Relaxed structures: Fm-3m Co2FeGa(111) on P-3m1 Ge2As2Te5(0001)

1 cell of Co2FeGa(111) on 1 of Ge2As2Te5(0001), with [1-10] along [11-20]; the film is strained by +2.9% and +2.9% in the plane and −3.1% along its normal. The learned potential PET-MAD placed the film on the substrate, for up to three pairs of terminations. DFT then relaxed up to 6 Å on each side of the interface, with the rest of the substrate held and the rest of the film rigid, and the same atoms of each slab alone.

The interface (4 As, 8 Co, 4 Fe, 4 Ga, 4 Ge and 10 Te atoms), relaxed in r2SCAN+rVV10:
34
Lattice="4.111 0 0 -2.0555 3.5602 0 0 0 57.6" pbc="T T F"
Te 2.057 1.187 6.872
As 0.001 0.002 8.437
Te 0.004 2.375 10.263
Ge 2.055 1.187 11.961
Te 0 0 13.734
Ge 0 2.373 15.508
Te 2.055 1.187 17.209
As 0 0 19.075
Te 0 2.373 20.609
Te 2.055 1.187 23.745
As 0 0 25.279
Te 0 2.373 27.145
Ge 2.055 1.187 28.846
Te 0 0 30.62
Ge 0 2.373 32.393
Te 2.062 1.181 34.092
As -1.868 3.455 35.695
Te 0.079 2.323 37.735
Co 2.172 1.116 38.841
Fe -1.94 3.49 39.638
Co 0.12 2.3 40.372
Ga 2.174 1.114 41.231
Co -1.937 3.488 42.007
Fe 0.117 2.302 42.826
Co 2.171 1.115 43.631
Ga -1.938 3.487 44.452
Co 0.118 2.301 45.242
Fe 2.173 1.114 46.033
Co -1.938 3.487 46.823
Ga 0.118 2.301 47.614
Co 2.173 1.114 48.404
Fe -1.938 3.487 49.194
Co 0.118 2.301 49.985
Ga 2.173 1.114 50.775

The strained slab of Fm-3m Co2FeGa(111) alone (8 Co, 4 Fe and 4 Ga atoms), relaxed in r2SCAN+rVV10:
16
Lattice="4.111 0 0 -2.0555 3.5602 0 0 0 25.6" pbc="T T F"
Co 2.174 1.109 6.825
Fe -1.937 3.483 7.632
Co 0.119 2.296 8.202
Ga 2.176 1.109 9.182
Co -1.934 3.482 9.965
Fe 0.121 2.296 10.752
Co 2.175 1.109 11.573
Ga -1.932 3.481 12.405
Co 0.123 2.294 13.195
Fe 2.179 1.107 13.986
Co -1.932 3.481 14.776
Ga 0.123 2.294 15.566
Co 2.179 1.107 16.357
Fe -1.932 3.481 17.147
Co 0.123 2.294 17.938
Ga 2.179 1.107 18.728
